Relaxed surfaces of Ti3Ir2W5 (P4/mmm)

Miller indices refer to the conventional cell with roughly a = 3.1 Å, c = 15.7 Å. A slab's termination, or an adsorbate's site, needn't be the most stable one. Unless it was free, the lattice is the bulk crystal's, which may come from another functional.

A (001) slab (2 Ir, 3 Ti and 5 W atoms), relaxed in r2SCAN with the first 4 atoms held:
10
Lattice="3.152 0 0 0 3.152 0 0 0 28.7516" pbc="T T F"
Ti 0 0 11.921
W 1.576 1.576 13.495
W 0 0 15.053
W 1.576 1.576 16.651
Ir 1.576 1.576 7.581
Ti 0 0 8.77
Ir 1.576 1.576 10.408
W 0 0 18.247
W 1.576 1.576 19.833
Ti 0 0 21.337

A (001) slab (4 Ir, 6 Ti and 10 W atoms), relaxed in r2SCAN with the first 10 atoms held:
20
Lattice="4.4576 0 0 0 4.4576 0 0 0 30.3181" pbc="T T F"
Ti 0 0 11.921
Ti 2.229 2.229 11.921
W 2.229 0 13.495
W 0 2.229 13.495
W 0 0 15.053
W 2.229 2.229 15.053
W 2.229 0 16.651
W 0 2.229 16.651
W 0 0 18.25
W 2.229 2.229 18.25
Ir 2.229 0 7.657
Ti 0 0 8.821
Ti 2.229 2.229 8.821
Ir 0 2.229 10.253
Ir 2.229 0 10.47
W 2.229 0 19.827
W 0 2.229 19.776
Ti 0 0 21.434
Ti 2.229 2.229 21.434
Ir 0 2.229 22.641

A (110) slab (10 Ir, 15 Ti and 25 W atoms), relaxed in r2SCAN:
50
Lattice="4.4576 0 0 0 15.5781 0 0 0 23.6551" pbc="T T F"
Ti 2.229 0 7.331
Ti 2.229 3.048 7.368
W 0 4.723 7.429
W 2.229 6.207 7.443
W 0 7.789 7.409
W 2.229 9.371 7.443
W 0 10.855 7.429
Ti 2.229 12.53 7.368
Ir 0 1.523 7.599
Ir 0 14.055 7.599
Ti 0 0 9.582
Ir 2.229 1.492 9.635
Ti 0 3.057 9.591
W 2.229 4.629 9.591
W 0 6.192 9.594
W 2.229 7.789 9.582
W 0 9.386 9.594
W 2.229 10.949 9.591
Ti 0 12.521 9.591
Ir 2.229 14.086 9.635
Ti 2.229 0 11.828
Ir 0 1.507 11.828
Ti 2.229 3.068 11.828
W 0 4.636 11.828
W 2.229 6.195 11.828
W 0 7.789 11.828
W 2.229 9.383 11.828
W 0 10.942 11.828
Ti 2.229 12.51 11.828
Ir 0 14.071 11.828
Ir 2.229 1.492 14.02
Ir 2.229 14.086 14.02
Ti 0 0 14.073
Ti 0 3.057 14.065
W 2.229 4.629 14.065
W 0 6.192 14.061
W 2.229 7.789 14.073
W 0 9.386 14.061
W 2.229 10.949 14.065
Ti 0 12.521 14.065
Ir 0 1.523 16.056
Ir 0 14.055 16.056
W 0 4.723 16.226
W 2.229 6.207 16.212
W 0 7.789 16.246
W 2.229 9.371 16.212
W 0 10.855 16.226
Ti 2.229 0 16.324
Ti 2.229 3.048 16.288
Ti 2.229 12.53 16.288

A (105) slab (10 Ir, 15 Ti and 25 W atoms), relaxed in r2SCAN:
50
Lattice="3.152 0 0 0 22.1597 0 0 0 23.6965" pbc="T T F"
Ti 0 2.004 7.365
W 1.576 4.378 7.426
W 0 6.58 7.444
W 1.576 8.808 7.415
W 1.576 13.224 7.441
Ti 0 15.514 7.422
Ti 0 19.833 7.372
W 0 11.08 7.471
Ir 1.576 21.988 7.639
Ir 1.576 17.689 7.697
W 1.576 2.133 9.627
W 0 4.322 9.584
W 1.576 6.573 9.592
W 0 8.831 9.609
W 1.576 11.051 9.606
Ti 0 13.285 9.626
Ti 0 22.03 9.637
Ir 1.576 15.443 9.665
Ti 0 17.67 9.652
Ir 1.576 19.815 9.689
W 0 2.112 11.845
W 1.576 4.355 11.848
W 1.576 8.807 11.818
Ti 0 11.043 11.836
Ir 1.576 13.282 11.841
Ti 0 15.435 11.848
W 0 6.598 11.851
Ir 1.576 17.587 11.856
Ti 0 19.827 11.86
W 1.576 22.063 11.879
Ir 1.576 11.054 14.008
Ti 0 13.2 14.044
Ir 1.576 15.426 14.031
W 1.576 2.137 14.104
W 0 4.387 14.112
W 1.576 6.577 14.069
Ti 0 8.84 14.06
Ti 0 17.584 14.071
W 1.576 19.818 14.091
W 0 22.038 14.088
Ir 1.576 13.18 15.999
Ir 1.576 8.881 16.058
W 0 19.789 16.225
W 0 2.129 16.252
W 1.576 4.332 16.271
Ti 0 6.705 16.332
Ti 0 11.036 16.325
Ti 0 15.355 16.274
W 1.576 17.645 16.256
W 1.576 22.062 16.282

A (111) slab (20 Ir, 30 Ti and 50 W atoms), relaxed in r2SCAN:
100
Lattice="4.4576 0 0 0 31.4735 0 0 0 25.7716" pbc="T T F"
Ti 0 0.083 7.605
Ir 0 17.706 7.736
Ti 0 3.076 7.832
Ir 2.229 1.431 7.901
Ti 2.229 18.754 7.9
W 2.229 4.667 8.123
W 0 20.451 8.076
W 0 6.13 8.335
W 2.229 21.88 8.33
W 2.229 7.687 8.502
W 0 23.438 8.508
W 0 9.249 8.756
W 2.229 25.006 8.767
W 2.229 10.722 8.935
W 0 26.487 8.973
Ti 0 12.377 9.104
Ti 2.229 28.095 9.125
Ti 0 15.386 9.428
Ir 2.229 13.879 9.533
Ir 0 29.687 9.483
Ti 2.229 31.082 9.561
Ir 0 1.169 9.891
Ir 2.229 16.867 9.859
Ti 0 18.425 9.998
Ti 2.229 2.699 10.055
W 2.229 20.034 10.242
W 0 4.263 10.255
W 2.229 5.806 10.464
W 0 21.563 10.462
W 0 7.392 10.664
W 2.229 23.149 10.666
W 2.229 8.967 10.886
W 0 24.718 10.9
W 0 10.515 11.091
W 2.229 26.259 11.124
Ti 2.229 12.071 11.295
Ti 0 27.794 11.352
Ir 0 13.608 11.56
Ir 2.229 29.32 11.612
Ti 2.229 15.075 11.723
Ti 0 30.812 11.809
Ir 2.229 0.837 12.03
Ir 0 16.563 11.966
Ti 2.229 18.118 12.195
Ti 0 2.398 12.274
W 0 19.688 12.443
W 2.229 3.953 12.471
W 0 5.501 12.674
W 2.229 21.235 12.671
W 2.229 7.079 12.886
W 0 22.816 12.886
W 0 8.657 13.098
W 2.229 24.396 13.1
W 2.229 10.205 13.3
W 0 25.944 13.329
Ti 0 11.761 13.498
Ti 2.229 27.514 13.577
Ir 2.229 13.321 13.742
Ir 0 29.069 13.806
Ti 0 14.82 13.962
Ti 2.229 30.557 14.049
Ir 0 0.551 14.212
Ir 2.229 16.312 14.159
Ti 0 17.838 14.42
Ti 2.229 2.088 14.477
W 2.229 19.373 14.648
W 0 3.643 14.681
W 2.229 5.191 14.886
W 0 20.914 14.872
W 0 6.767 15.108
W 2.229 22.483 15.105
W 2.229 8.353 15.307
W 0 24.069 15.309
W 0 9.896 15.516
W 2.229 25.598 15.53
Ti 2.229 11.46 15.717
Ti 0 27.207 15.773
Ir 0 12.989 15.881
Ir 2.229 28.765 15.913
Ir 2.229 0.28 16.238
Ti 2.229 14.55 16.21
Ir 0 15.944 16.288
Ti 0 30.246 16.343
Ti 2.229 17.537 16.647
Ti 0 1.781 16.667
W 2.229 3.436 16.836
W 0 19.145 16.798
W 0 4.91 17.016
W 2.229 20.626 17.005
W 2.229 6.471 17.27
W 0 22.194 17.263
W 0 8.028 17.436
W 2.229 23.752 17.442
W 2.229 9.492 17.649
W 0 25.181 17.695
Ti 0 11.083 17.939
Ir 2.229 12.728 17.871
Ti 2.229 26.878 17.872
Ir 0 27.926 18.036
Ti 0 14.075 18.167
